Relaxed structures from a DFT study of a free-standing 1.45 nm thick (111) film of Cu (Fm-3m); 7 atomic layers

They can include metastable forms, forms that only their symmetry keeps from distorting, and reference structures, such as a clean host or a free molecule. Many lattices were held, and may come from another functional.

A film (7 Cu atoms), relaxed in PBEsol:
7
Lattice="2.5284 0 0 1.2642 2.1896 0 0 0 27.4" pbc="T T F"
Cu 0 0 7.563
Cu 2.528 1.46 9.603
Cu 1.264 0.73 11.647
Cu 0 0 13.7
Cu 2.528 1.46 15.753
Cu 1.264 0.73 17.797
Cu 0 0 19.837

A film (7 Cu atoms), relaxed in r2SCAN:
7
Lattice="2.5284 0 0 1.2642 2.1896 0 0 0 27.4" pbc="T T F"
Cu 0 0 7.521
Cu 2.528 1.46 9.568
Cu 1.264 0.73 11.632
Cu 0 0 13.7
Cu 2.528 1.46 15.768
Cu 1.264 0.73 17.832
Cu 0 0 19.879
